Relaxed point defects in Nb2B3 (Cmcm)

Each is one defect in a periodic cell, named by the atoms that it adds and removes. Nearby atoms may have rearranged, and its site needn't be the most stable one. Unless it was free, the lattice is the bulk crystal's, which may come from another functional.

Cu in place of one Nb atom (B54CuNb35), relaxed in r2SCAN:
90
Lattice="0 0 9.3836 4.9624 -9.7438 0 19.8497 -19.4876 0" pbc="T T T"
B 23.165 -26.008 0.782
Cu 19.85 -23.362 0.782
B 18.203 -21.761 0.782
B 18.194 -19.943 0.782
Nb 16.536 -18.151 0.782
B 14.887 -16.329 0.782
Nb 11.561 -13.698 0.782
B 9.925 -11.995 0.782
B 6.618 -10.199 0.782
B 9.925 -10.191 0.782
Nb 4.962 -8.405 0.782
Nb 8.276 -8.408 0.782
B 6.61 -6.521 0.782
Nb 3.327 -3.954 0.782
B 1.647 -2.273 0.782
B 23.149 -26.972 2.345
Nb 21.497 -25.275 2.329
B 18.193 -22.7 2.334
Nb 16.543 -20.834 2.346
Nb 19.85 -20.838 2.334
B 14.887 -19.046 2.347
B 18.194 -19.042 2.344
B 14.887 -17.236 2.342
Nb 13.24 -15.532 2.329
Nb 8.269 -11.09 2.346
B 6.619 -9.299 2.344
B 6.626 -7.484 2.345
Nb 4.962 -5.797 2.349
B 1.657 -3.212 2.334
B 9.925 -12.96 2.35
B 23.148 -26.009 3.9
Nb 19.85 -23.446 3.889
B 18.2 -21.745 3.905
B 18.196 -19.938 3.911
Nb 16.539 -18.137 3.908
B 14.887 -16.266 3.905
Nb 11.581 -13.69 3.908
B 9.925 -11.998 3.911
B 6.617 -10.195 3.911
B 9.925 -10.187 3.908
Nb 4.962 -8.409 3.901
Nb 8.273 -8.393 3.908
B 6.627 -6.522 3.9
Nb 3.306 -3.947 3.908
B 1.65 -2.257 3.905
B 23.16 -26.975 5.474
Nb 21.498 -25.282 5.474
B 18.2 -22.701 5.474
Nb 16.535 -20.823 5.474
Nb 19.85 -20.839 5.474
B 14.887 -19.041 5.474
B 18.193 -19.042 5.474
B 14.887 -17.231 5.474
Nb 13.239 -15.538 5.474
B 9.925 -12.965 5.474
Nb 8.278 -11.079 5.474
B 6.619 -9.298 5.474
B 6.614 -7.487 5.474
Nb 4.962 -5.794 5.474
B 1.65 -3.213 5.474
B 23.148 -26.009 7.047
B 18.2 -21.745 7.043
B 18.196 -19.938 7.036
Nb 16.539 -18.137 7.039
B 14.887 -16.266 7.043
Nb 11.581 -13.69 7.039
B 9.925 -11.998 7.036
B 6.617 -10.195 7.036
B 9.925 -10.187 7.039
Nb 4.962 -8.409 7.047
Nb 8.273 -8.393 7.039
B 6.627 -6.522 7.047
Nb 3.306 -3.947 7.039
B 1.65 -2.257 7.043
Nb 19.85 -23.446 7.058
B 23.149 -26.972 8.602
Nb 21.497 -25.275 8.618
B 18.193 -22.7 8.614
Nb 16.543 -20.834 8.602
Nb 19.85 -20.838 8.613
B 14.887 -19.046 8.6
B 18.194 -19.042 8.603
B 14.887 -17.236 8.605
Nb 13.24 -15.532 8.618
B 9.925 -12.96 8.597
Nb 8.269 -11.09 8.602
B 6.619 -9.299 8.603
B 6.626 -7.484 8.602
Nb 4.962 -5.797 8.598
B 1.657 -3.212 8.614

Cu in place of one B atom (B53CuNb36), relaxed in r2SCAN:
90
Lattice="0 0 9.3836 4.9624 -9.7438 0 19.8497 -19.4876 0" pbc="T T T"
B 23.168 -26.009 0.783
Nb 19.853 -23.442 0.783
B 18.196 -21.741 0.783
B 18.188 -19.931 0.783
Nb 16.597 -18.083 0.783
B 14.89 -16.277 0.783
Nb 11.592 -13.714 0.783
B 9.928 -12.133 0.783
B 6.63 -10.187 0.783
Cu 9.928 -10.196 0.783
Nb 4.965 -8.392 0.783
Nb 8.221 -8.34 0.783
B 6.613 -6.521 0.783
Nb 3.3 -3.97 0.783
B 1.659 -2.253 0.783
B 18.204 -22.706 2.349
Nb 19.852 -20.833 2.346
B 18.198 -19.038 2.347
B 6.619 -9.295 2.347
B 1.651 -3.219 2.349
B 23.165 -26.973 2.351
Nb 21.506 -25.272 2.353
Nb 16.598 -20.857 2.397
B 14.89 -17.217 2.364
Nb 13.236 -15.529 2.353
B 9.928 -12.984 2.353
Nb 8.22 -11.113 2.397
B 6.615 -7.485 2.351
Nb 4.965 -5.794 2.354
B 14.89 -18.974 2.465
B 23.163 -26.013 3.912
Nb 19.853 -23.44 3.916
B 18.21 -21.746 3.916
B 18.205 -19.932 3.914
Nb 16.556 -18.135 3.925
B 14.89 -16.253 3.915
Nb 11.583 -13.699 3.917
B 9.928 -11.995 3.91
B 6.613 -10.189 3.914
B 9.928 -10.186 3.93
Nb 4.965 -8.399 3.914
Nb 8.261 -8.391 3.925
B 6.616 -6.525 3.913
Nb 3.31 -3.955 3.917
B 1.645 -2.258 3.916
B 23.17 -26.97 5.475
Nb 21.509 -25.278 5.475
B 18.203 -22.703 5.475
Nb 16.559 -20.827 5.475
Nb 19.852 -20.828 5.475
B 14.89 -19.039 5.475
B 18.204 -19.039 5.475
B 14.89 -17.229 5.475
Nb 13.234 -15.535 5.475
B 9.927 -12.96 5.475
Nb 8.259 -11.083 5.475
B 6.613 -9.295 5.475
B 6.611 -7.482 5.475
Nb 4.965 -5.793 5.475
B 1.652 -3.215 5.475
B 23.163 -26.013 7.037
Nb 19.852 -23.44 7.034
B 18.21 -21.746 7.033
B 18.205 -19.932 7.035
Nb 16.556 -18.135 7.025
B 14.89 -16.253 7.034
Nb 11.583 -13.699 7.033
B 9.928 -11.995 7.039
B 6.613 -10.189 7.035
B 9.928 -10.186 7.019
Nb 4.965 -8.399 7.036
Nb 8.261 -8.391 7.025
B 6.616 -6.525 7.037
Nb 3.31 -3.955 7.033
B 1.645 -2.258 7.033
B 14.89 -18.974 8.485
B 23.165 -26.973 8.599
Nb 21.506 -25.272 8.596
B 18.204 -22.706 8.601
Nb 16.598 -20.857 8.552
Nb 19.852 -20.833 8.604
B 18.198 -19.038 8.603
B 14.89 -17.217 8.586
Nb 13.237 -15.529 8.596
B 9.928 -12.984 8.596
Nb 8.22 -11.113 8.552
B 6.62 -9.295 8.603
B 6.615 -7.485 8.599
Nb 4.965 -5.794 8.596
B 1.651 -3.218 8.601

Cd in place of one Nb atom (B54CdNb35), relaxed in r2SCAN:
90
Lattice="0 0 9.3836 4.9624 -9.7438 0 19.8497 -19.4876 0" pbc="T T T"
Cd 19.85 -23.567 0.782
B 18.158 -21.722 0.782
B 18.187 -19.934 0.782
Nb 16.54 -18.151 0.782
B 14.887 -16.37 0.782
Nb 11.552 -13.695 0.782
B 9.925 -11.991 0.782
B 6.626 -10.19 0.782
B 9.925 -10.184 0.782
Nb 4.962 -8.408 0.782
Nb 8.272 -8.407 0.782
B 3.323 -6.525 0.782
B 6.602 -6.525 0.782
Nb 3.335 -3.951 0.782
B 1.691 -2.234 0.782
B 23.157 -26.979 2.347
Nb 19.85 -20.829 2.337
B 14.887 -19.04 2.35
B 18.191 -19.041 2.346
B 14.887 -17.238 2.348
B 6.621 -9.297 2.346
B 6.618 -7.492 2.347
Nb 21.525 -25.302 2.353
B 18.146 -22.661 2.358
Nb 16.529 -20.824 2.352
Nb 13.212 -15.558 2.353
B 9.925 -12.958 2.352
Nb 8.283 -11.08 2.352
Nb 4.962 -5.8 2.351
B 1.704 -3.173 2.358
B 23.155 -26.014 3.906
Nb 19.85 -23.438 3.898
B 18.195 -21.738 3.912
B 18.191 -19.935 3.914
Nb 16.539 -18.138 3.913
B 14.887 -16.265 3.908
Nb 11.574 -13.691 3.912
B 9.925 -11.995 3.912
B 6.621 -10.191 3.914
B 9.925 -10.182 3.912
Nb 4.962 -8.412 3.901
Nb 8.273 -8.394 3.913
B 6.62 -6.526 3.906
Nb 3.313 -3.948 3.912
B 1.654 -2.25 3.912
B 23.161 -26.977 5.474
Nb 21.502 -25.282 5.474
B 18.196 -22.699 5.474
Nb 16.534 -20.823 5.474
Nb 19.85 -20.835 5.474
B 14.887 -19.038 5.474
B 18.194 -19.041 5.474
B 14.887 -17.229 5.474
Nb 13.235 -15.539 5.474
B 9.925 -12.959 5.474
Nb 8.278 -11.079 5.474
B 6.618 -9.298 5.474
B 6.613 -7.489 5.474
Nb 4.962 -5.794 5.474
B 1.654 -3.211 5.474
B 23.155 -26.014 7.041
Nb 19.85 -23.438 7.05
B 18.195 -21.738 7.036
B 18.191 -19.935 7.034
Nb 16.539 -18.138 7.035
B 14.887 -16.265 7.039
Nb 11.574 -13.691 7.035
B 9.925 -11.995 7.035
B 6.621 -10.191 7.034
B 9.925 -10.182 7.036
Nb 4.962 -8.412 7.047
Nb 8.273 -8.394 7.035
B 6.62 -6.526 7.041
Nb 3.313 -3.948 7.035
B 1.654 -2.25 7.036
B 23.157 -26.979 8.6
Nb 21.525 -25.302 8.595
B 18.146 -22.661 8.589
Nb 16.529 -20.824 8.596
Nb 19.85 -20.829 8.611
B 14.887 -19.04 8.598
B 18.191 -19.041 8.601
B 14.887 -17.238 8.599
Nb 13.212 -15.558 8.595
B 9.925 -12.958 8.595
Nb 8.283 -11.08 8.596
B 6.621 -9.297 8.601
B 6.618 -7.492 8.6
Nb 4.962 -5.8 8.597
B 1.704 -3.173 8.589

Cd in place of one B atom (B53CdNb36), relaxed in r2SCAN:
90
Lattice="0 0 9.3836 4.9624 -9.7438 0 19.8497 -19.4876 0" pbc="T T T"
B 23.152 -26.011 0.782
Nb 19.85 -23.298 0.782
B 18.177 -21.722 0.782
B 18.211 -19.941 0.782
Nb 16.632 -18.22 0.782
Cd 14.887 -16.185 0.782
Nb 11.576 -13.683 0.782
B 9.925 -11.986 0.782
B 6.601 -10.198 0.782
B 9.925 -10.179 0.782
Nb 8.18 -8.476 0.782
Nb 4.962 -8.402 0.782
B 6.623 -6.523 0.782
Nb 3.311 -3.939 0.782
B 1.672 -2.235 0.782
B 9.925 -12.951 2.348
B 23.172 -26.984 2.351
B 18.187 -22.692 2.355
Nb 16.54 -20.829 2.352
Nb 19.85 -20.821 2.356
B 14.887 -19.052 2.366
B 18.209 -19.047 2.355
Nb 8.272 -11.085 2.352
B 6.603 -9.304 2.355
B 6.603 -7.496 2.351
Nb 4.962 -5.795 2.35
B 1.663 -3.205 2.355
Nb 21.633 -25.222 2.466
Nb 13.104 -15.478 2.466
B 14.887 -17.331 2.556
Nb 19.85 -23.43 3.91
B 18.193 -21.74 3.913
B 18.202 -19.943 3.913
Nb 16.568 -18.16 3.929
B 14.887 -16.268 3.94
Nb 11.569 -13.684 3.92
B 9.925 -11.987 3.912
B 6.61 -10.199 3.913
B 9.925 -10.201 3.921
Nb 4.962 -8.414 3.917
Nb 8.245 -8.416 3.929
B 3.344 -6.551 3.932
B 6.581 -6.551 3.932
Nb 3.318 -3.941 3.92
B 1.657 -2.252 3.913
B 23.175 -26.991 5.474
Nb 21.523 -25.292 5.474
B 18.194 -22.704 5.474
Nb 16.546 -20.83 5.474
Nb 19.85 -20.836 5.474
B 18.216 -19.057 5.474
B 14.887 -19.041 5.474
B 14.887 -17.231 5.474
Nb 13.214 -15.549 5.474
B 9.925 -12.946 5.474
Nb 8.266 -11.086 5.474
B 6.596 -9.314 5.474
B 6.6 -7.504 5.474
Nb 4.962 -5.786 5.474
B 1.656 -3.216 5.474
Nb 19.85 -23.43 7.038
B 18.193 -21.74 7.034
B 18.202 -19.943 7.034
Nb 16.568 -18.16 7.018
B 14.887 -16.268 7.007
Nb 11.569 -13.684 7.028
B 9.925 -11.987 7.035
B 6.61 -10.199 7.034
B 9.925 -10.201 7.027
Nb 4.962 -8.414 7.031
Nb 8.245 -8.416 7.018
B 3.344 -6.551 7.015
B 6.581 -6.551 7.015
Nb 3.318 -3.941 7.028
B 1.657 -2.252 7.034
B 14.887 -17.331 8.392
Nb 21.633 -25.222 8.482
Nb 13.104 -15.478 8.482
B 23.172 -26.984 8.597
B 18.187 -22.692 8.592
Nb 16.54 -20.829 8.596
Nb 19.85 -20.821 8.592
B 14.887 -19.052 8.582
B 18.209 -19.047 8.593
B 9.925 -12.951 8.599
Nb 8.272 -11.085 8.596
B 6.603 -9.304 8.593
B 6.603 -7.496 8.597
Nb 4.962 -5.795 8.597
B 1.663 -3.205 8.592

P in place of one Nb atom (B54Nb35P), relaxed in r2SCAN:
90
Lattice="0 0 9.3836 4.9624 -9.7438 0 19.8497 -19.4876 0" pbc="T T T"
B 23.163 -26.004 0.783
P 19.852 -24.179 0.785
B 18.211 -21.761 0.783
B 18.198 -19.94 0.783
Nb 16.545 -18.159 0.783
B 14.89 -16.409 0.784
Nb 11.532 -13.658 0.783
B 9.928 -11.973 0.783
B 6.619 -10.195 0.783
B 9.927 -10.18 0.783
Nb 4.965 -8.397 0.783
Nb 8.273 -8.415 0.783
B 6.616 -6.516 0.783
Nb 3.36 -3.914 0.783
B 1.646 -2.273 0.783
B 23.158 -26.97 2.346
Nb 21.501 -25.275 2.33
B 18.167 -22.644 2.336
Nb 19.852 -20.841 2.33
B 18.195 -19.036 2.344
Nb 13.242 -15.531 2.33
B 6.622 -9.292 2.344
B 6.622 -7.483 2.346
Nb 4.965 -5.788 2.345
B 1.689 -3.156 2.336
Nb 16.531 -20.809 2.353
B 14.89 -19.036 2.355
B 14.89 -17.258 2.363
B 9.928 -12.941 2.36
Nb 8.287 -11.065 2.352
B 23.163 -26 3.913
Nb 19.853 -23.42 3.903
B 18.198 -21.726 3.908
B 18.195 -19.926 3.911
Nb 16.547 -18.128 3.916
B 14.891 -16.257 3.915
Nb 11.589 -13.684 3.906
B 9.928 -11.985 3.918
B 6.623 -10.182 3.911
B 9.928 -10.174 3.916
Nb 4.965 -8.402 3.901
Nb 8.27 -8.385 3.916
B 6.617 -6.513 3.913
Nb 3.304 -3.94 3.906
B 1.657 -2.238 3.908
B 23.165 -26.966 5.475
Nb 21.506 -25.266 5.475
B 18.202 -22.694 5.474
Nb 16.54 -20.816 5.475
Nb 19.852 -20.822 5.474
B 14.89 -19.026 5.475
B 18.202 -19.029 5.475
B 14.89 -17.219 5.475
Nb 13.237 -15.522 5.475
B 9.928 -12.957 5.475
Nb 8.278 -11.072 5.475
B 6.616 -9.286 5.475
B 6.614 -7.478 5.475
Nb 4.965 -5.778 5.474
B 1.654 -3.206 5.474
B 23.163 -26 7.037
Nb 19.853 -23.42 7.045
B 18.198 -21.726 7.041
B 18.195 -19.926 7.039
Nb 16.547 -18.128 7.034
B 14.89 -16.255 7.035
Nb 11.588 -13.684 7.043
B 9.928 -11.985 7.032
B 6.622 -10.182 7.039
B 9.928 -10.174 7.034
Nb 4.965 -8.401 7.048
Nb 8.27 -8.384 7.034
B 6.617 -6.513 7.037
Nb 3.304 -3.94 7.043
B 1.657 -2.238 7.041
B 23.157 -26.97 8.604
Nb 21.5 -25.274 8.62
B 18.168 -22.645 8.613
Nb 16.531 -20.809 8.597
Nb 19.852 -20.841 8.619
B 14.89 -19.035 8.595
B 18.195 -19.036 8.605
B 14.89 -17.257 8.587
Nb 13.243 -15.53 8.621
B 9.927 -12.94 8.59
Nb 8.286 -11.066 8.597
B 6.623 -9.292 8.606
B 6.622 -7.482 8.603
Nb 4.965 -5.788 8.604
B 1.687 -3.157 8.613

P in place of one B atom (B53Nb36P), relaxed in r2SCAN:
90
Lattice="0 0 9.3836 4.9624 -9.7438 0 19.8497 -19.4876 0" pbc="T T T"
Nb 19.85 -23.378 0.782
B 18.187 -21.731 0.782
B 18.193 -19.929 0.782
Nb 16.553 -18.158 0.782
P 14.887 -16.146 0.782
Nb 11.574 -13.687 0.782
B 9.925 -11.997 0.782
B 6.619 -10.185 0.782
B 9.925 -10.194 0.782
Nb 4.962 -8.397 0.782
Nb 8.259 -8.414 0.782
B 3.327 -6.524 0.782
B 6.598 -6.524 0.782
Nb 3.313 -3.943 0.782
B 1.662 -2.244 0.782
B 23.166 -26.981 2.348
B 18.192 -22.703 2.348
Nb 16.54 -20.834 2.348
Nb 19.85 -20.825 2.347
B 18.201 -19.042 2.349
B 9.925 -12.96 2.348
Nb 8.272 -11.09 2.348
B 6.612 -9.298 2.349
B 6.609 -7.494 2.348
Nb 4.962 -5.796 2.348
B 1.658 -3.215 2.348
Nb 21.547 -25.275 2.387
B 14.887 -19.055 2.355
B 14.887 -17.279 2.436
Nb 13.19 -15.531 2.387
B 23.177 -26.023 3.922
Nb 19.85 -23.431 3.912
B 18.194 -21.741 3.911
B 18.197 -19.938 3.911
Nb 16.551 -18.145 3.916
B 14.887 -16.268 3.935
Nb 11.577 -13.689 3.913
B 9.925 -11.996 3.912
B 6.615 -10.194 3.911
B 9.925 -10.195 3.915
Nb 4.962 -8.405 3.911
Nb 8.261 -8.402 3.916
B 6.598 -6.536 3.922
Nb 3.31 -3.945 3.913
B 1.655 -2.253 3.911
B 23.165 -26.985 5.474
Nb 21.511 -25.285 5.474
B 18.196 -22.706 5.474
Nb 16.543 -20.836 5.474
Nb 19.85 -20.838 5.474
B 14.887 -19.043 5.474
B 18.201 -19.049 5.474
B 14.887 -17.237 5.474
Nb 13.226 -15.541 5.474
B 9.925 -12.964 5.474
Nb 8.269 -11.092 5.474
B 6.611 -9.305 5.474
B 6.61 -7.497 5.474
Nb 4.962 -5.796 5.474
B 1.654 -3.219 5.474
B 23.177 -26.023 7.025
Nb 19.85 -23.431 7.035
B 18.194 -21.741 7.037
B 18.197 -19.938 7.036
Nb 16.551 -18.145 7.031
B 14.887 -16.268 7.013
Nb 11.577 -13.689 7.035
B 9.925 -11.996 7.035
B 6.615 -10.194 7.036
B 9.925 -10.195 7.032
Nb 4.962 -8.405 7.037
Nb 8.261 -8.402 7.031
B 6.598 -6.536 7.025
Nb 3.31 -3.945 7.035
B 1.655 -2.253 7.037
B 14.887 -17.279 8.512
B 23.166 -26.981 8.599
Nb 21.547 -25.275 8.56
B 18.192 -22.703 8.6
Nb 16.54 -20.834 8.6
Nb 19.85 -20.825 8.601
B 14.887 -19.055 8.592
B 18.201 -19.042 8.598
Nb 13.19 -15.531 8.56
B 9.925 -12.96 8.6
Nb 8.272 -11.09 8.6
B 6.612 -9.298 8.598
B 6.609 -7.494 8.599
Nb 4.962 -5.796 8.599
B 1.658 -3.215 8.6

Hf in place of one Nb atom (B54HfNb35), relaxed in r2SCAN:
90
Lattice="0 0 9.3836 4.9624 -9.7438 0 19.8497 -19.4876 0" pbc="T T T"
B 23.156 -26.013 0.783
Nb 19.852 -23.429 0.783
B 18.195 -21.741 0.783
B 18.185 -19.939 0.783
Nb 16.536 -18.139 0.783
B 14.89 -16.264 0.783
Nb 11.584 -13.693 0.783
B 9.928 -11.998 0.783
B 6.632 -10.195 0.783
B 9.928 -10.189 0.783
Hf 4.965 -8.401 0.783
Nb 8.282 -8.395 0.783
B 6.624 -6.526 0.783
Nb 3.309 -3.949 0.783
B 1.661 -2.253 0.783
B 18.196 -22.702 2.348
Nb 16.538 -20.835 2.349
Nb 19.853 -20.83 2.35
B 14.89 -19.041 2.348
B 14.89 -17.229 2.348
B 9.928 -12.962 2.347
Nb 8.28 -11.092 2.349
B 1.659 -3.214 2.348
B 23.151 -26.976 2.352
Nb 21.503 -25.276 2.351
B 18.187 -19.043 2.351
Nb 13.24 -15.532 2.352
B 6.63 -9.299 2.351
B 6.629 -7.488 2.352
Nb 4.965 -5.786 2.354
B 23.159 -26.014 3.91
Nb 19.853 -23.431 3.908
B 18.196 -21.74 3.912
B 18.194 -19.932 3.912
Nb 16.536 -18.141 3.913
B 14.89 -16.267 3.912
Nb 11.583 -13.69 3.913
B 9.928 -12 3.91
B 6.623 -10.189 3.912
B 9.928 -10.19 3.911
Nb 4.966 -8.401 3.924
Nb 8.282 -8.397 3.914
B 6.621 -6.526 3.91
Nb 3.31 -3.947 3.912
B 1.659 -2.252 3.912
B 23.155 -26.975 5.475
Nb 21.506 -25.282 5.475
B 18.198 -22.7 5.475
Nb 16.545 -20.828 5.475
Nb 19.852 -20.831 5.475
B 14.89 -19.042 5.475
B 18.193 -19.041 5.475
B 14.891 -17.231 5.475
Nb 13.236 -15.538 5.475
B 9.927 -12.96 5.475
Nb 8.273 -11.085 5.475
B 6.625 -9.297 5.475
B 6.625 -7.487 5.475
Nb 4.965 -5.794 5.475
B 1.657 -3.213 5.475
B 23.159 -26.014 7.039
Nb 19.853 -23.431 7.041
B 18.196 -21.74 7.038
B 18.194 -19.932 7.038
Nb 16.536 -18.141 7.036
B 14.89 -16.267 7.038
Nb 11.582 -13.69 7.037
B 9.928 -12 7.039
B 6.623 -10.189 7.038
B 9.928 -10.19 7.038
Nb 4.965 -8.401 7.025
Nb 8.282 -8.397 7.036
B 6.621 -6.526 7.039
Nb 3.31 -3.947 7.037
B 1.66 -2.252 7.038
B 23.151 -26.976 8.598
Nb 21.502 -25.276 8.598
B 18.196 -22.702 8.602
Nb 16.538 -20.835 8.6
Nb 19.853 -20.83 8.6
B 14.89 -19.041 8.601
B 18.188 -19.043 8.599
B 14.89 -17.229 8.601
Nb 13.24 -15.532 8.598
B 9.928 -12.962 8.603
Nb 8.28 -11.092 8.6
B 6.63 -9.299 8.599
B 6.628 -7.488 8.598
Nb 4.965 -5.786 8.596
B 1.659 -3.214 8.602

Hf in place of one B atom (B53HfNb36), relaxed in r2SCAN:
90
Lattice="0 0 9.3836 4.9624 -9.7438 0 19.8497 -19.4876 0" pbc="T T T"
B 23.157 -26.035 0.782
Nb 19.85 -23.171 0.782
B 18.139 -21.69 0.782
B 18.179 -19.915 0.782
Nb 16.549 -18.183 0.782
Hf 14.887 -15.912 0.782
Nb 11.576 -13.684 0.782
B 9.925 -12 0.782
B 6.634 -10.171 0.782
B 9.925 -10.198 0.782
Nb 4.962 -8.404 0.782
Nb 8.263 -8.439 0.782
B 6.618 -6.547 0.782
Nb 3.311 -3.94 0.782
B 1.711 -2.203 0.782
B 9.925 -12.959 2.349
Nb 4.962 -5.806 2.348
B 23.171 -27 2.352
B 18.179 -22.666 2.356
Nb 16.53 -20.833 2.356
Nb 19.85 -20.794 2.361
B 14.887 -19.072 2.374
B 18.196 -19.044 2.357
Nb 8.282 -11.09 2.356
B 6.616 -9.3 2.357
B 6.603 -7.512 2.352
B 1.671 -3.178 2.356
Nb 21.657 -25.26 2.474
B 14.887 -17.346 2.499
Nb 13.08 -15.517 2.474
Nb 19.85 -23.434 3.893
B 18.193 -21.742 3.912
B 18.198 -19.945 3.914
Nb 16.555 -18.16 3.936
B 14.887 -16.291 3.928
Nb 11.568 -13.688 3.922
B 9.925 -12 3.917
B 6.614 -10.201 3.914
B 9.925 -10.209 3.926
Nb 4.962 -8.425 3.917
Nb 8.258 -8.416 3.936
B 3.356 -6.565 3.94
B 6.569 -6.565 3.94
Nb 3.319 -3.945 3.922
B 1.657 -2.254 3.912
B 23.177 -27.003 5.474
Nb 21.508 -25.3 5.474
B 18.199 -22.708 5.474
Nb 16.543 -20.837 5.474
Nb 19.85 -20.845 5.474
B 18.211 -19.064 5.474
B 14.887 -19.049 5.474
B 14.887 -17.243 5.474
Nb 13.229 -15.556 5.474
B 9.925 -12.964 5.474
Nb 8.269 -11.093 5.474
B 6.601 -9.32 5.474
B 6.597 -7.515 5.474
Nb 4.962 -5.795 5.474
B 1.65 -3.22 5.474
B 18.193 -21.742 7.035
B 18.198 -19.945 7.033
Nb 16.555 -18.16 7.012
B 14.887 -16.291 7.019
Nb 11.568 -13.688 7.026
B 9.925 -12 7.031
B 6.614 -10.201 7.033
B 9.925 -10.209 7.022
Nb 4.962 -8.425 7.031
Nb 8.258 -8.416 7.012
B 3.356 -6.565 7.007
B 6.569 -6.565 7.007
Nb 3.319 -3.945 7.026
B 1.657 -2.254 7.035
Nb 19.85 -23.434 7.054
B 14.887 -17.346 8.449
Nb 21.657 -25.26 8.474
Nb 13.08 -15.517 8.474
B 23.171 -27 8.596
B 18.179 -22.666 8.592
Nb 16.53 -20.833 8.591
Nb 19.85 -20.794 8.587
B 14.887 -19.072 8.573
B 18.196 -19.044 8.59
B 9.925 -12.959 8.598
Nb 8.282 -11.09 8.591
B 6.616 -9.3 8.59
B 6.603 -7.512 8.596
Nb 4.962 -5.806 8.599
B 1.671 -3.178 8.592

Ir in place of one Nb atom (B54IrNb35), relaxed in r2SCAN:
90
Lattice="0 0 9.3836 4.9624 -9.7438 0 19.8497 -19.4876 0" pbc="T T T"
B 23.161 -26.012 0.782
Ir 19.85 -23.234 0.782
B 18.181 -21.727 0.782
B 18.199 -19.933 0.782
Nb 16.533 -18.16 0.782
B 14.887 -16.375 0.782
Nb 11.573 -13.709 0.782
B 9.925 -12.005 0.782
B 6.614 -10.189 0.782
B 9.925 -10.202 0.782
Nb 4.962 -8.394 0.782
Nb 8.279 -8.416 0.782
B 6.614 -6.525 0.782
Nb 3.314 -3.965 0.782
B 1.669 -2.24 0.782
B 23.147 -26.97 2.346
Nb 21.484 -25.286 2.323
B 18.189 -22.705 2.343
Nb 16.555 -20.845 2.342
B 18.2 -19.039 2.348
B 14.887 -17.257 2.344
Nb 13.254 -15.542 2.323
B 9.925 -12.968 2.344
Nb 8.257 -11.101 2.342
B 6.613 -9.295 2.348
B 6.627 -7.482 2.346
Nb 4.962 -5.795 2.347
B 1.66 -3.217 2.343
Nb 19.85 -20.805 2.354
B 14.887 -19.058 2.351
B 23.147 -26.005 3.903
Nb 19.85 -23.451 3.873
B 18.204 -21.744 3.905
B 18.201 -19.935 3.911
Nb 16.543 -18.14 3.906
B 14.887 -16.275 3.905
Nb 11.582 -13.686 3.906
B 9.925 -12.002 3.911
B 6.611 -10.192 3.911
B 9.925 -10.195 3.912
Nb 4.962 -8.389 3.916
Nb 8.269 -8.396 3.906
B 6.627 -6.517 3.903
Nb 3.305 -3.942 3.906
B 1.646 -2.257 3.905
B 23.158 -26.972 5.474
Nb 21.49 -25.28 5.474
B 18.215 -22.712 5.474
B 21.485 -22.712 5.474
Nb 16.537 -20.831 5.474
Nb 19.85 -20.837 5.474
B 14.887 -19.046 5.474
B 18.195 -19.039 5.474
B 14.887 -17.238 5.474
Nb 13.247 -15.536 5.474
B 9.925 -12.968 5.474
Nb 8.275 -11.087 5.474
B 6.617 -9.296 5.474
B 6.617 -7.485 5.474
Nb 4.962 -5.787 5.474
B 23.147 -26.005 7.045
B 18.204 -21.744 7.042
B 18.201 -19.935 7.036
Nb 16.543 -18.14 7.041
B 14.887 -16.275 7.042
Nb 11.582 -13.686 7.042
B 9.925 -12.002 7.037
B 6.611 -10.192 7.036
B 9.925 -10.195 7.036
Nb 4.962 -8.389 7.032
Nb 8.269 -8.396 7.041
B 6.627 -6.517 7.045
Nb 3.305 -3.942 7.042
B 1.646 -2.257 7.042
Nb 19.85 -23.451 7.075
B 23.147 -26.97 8.602
Nb 21.484 -25.286 8.625
B 18.189 -22.705 8.605
Nb 16.555 -20.845 8.606
Nb 19.85 -20.805 8.594
B 14.887 -19.058 8.596
B 18.2 -19.039 8.599
B 14.887 -17.257 8.603
Nb 13.254 -15.542 8.625
B 9.925 -12.968 8.604
Nb 8.257 -11.101 8.606
B 6.613 -9.295 8.599
B 6.627 -7.482 8.602
Nb 4.962 -5.795 8.601
B 1.66 -3.217 8.605
